Crystal record: CuMoTe2I (I-4m2)

CuMoTe2I was built from CuMoS2I (I-4m2; itself a randomly generated crystal) by replacing S by Te.

Method
Structure relaxed by PBEsol in the program VASP. Relaxed separately: the machine-learned potential PET-MAD-S 1.6.

Computing times, on virtual CPUs of a shared server
Method | k-points | One run
PBEsol (VASP) | 10×10×10 | 2.8 min on 4 CPUs
PET-MAD-S 1.6 | n/a | under 1 s on 1 CPU
One run is the wall time to compute the 5-atom cell from scratch, at fixed geometry with those k-points, plus any analysis of its bands, orbitals and charges, which differs between methods.

A machine-learned potential finds that this structure, once disturbed, distorts and gains at least 262 meV per atom. The density of states is a broadened average over interpolated bands, and can be 20% or more from the value at the Fermi level itself. The formation energy's elemental references include the I2 molecule.

Structure
Tetragonal, I-4m2 (No. 119), with a = 3.844 Å, c = 17.801 Å
Te 4f (0, 1/2, 0.0962)
Cu 2c (0, 1/2, 1/4)
Mo 2b (0, 0, 1/2)
I 2d (1/2, 0, 1/4)

Stability
At 0 K, PET-MAD-S 1.6 finds a vibration that is very soft or unstable. In PBEsol it is unstable against its elements.

Properties
Property | PBEsol | PET-MAD-S 1.6
Formation energy (eV/atom) | 0.179 | n/a
Volume per atom (Å³) | 26.30 | 28.29
Bulk modulus (GPa) | n/a | 40
Density of states at E_F (states/eV per atom) | 0.64 | n/a

It has no band gap in PBEsol, and the states at the Fermi level are mainly Mo d.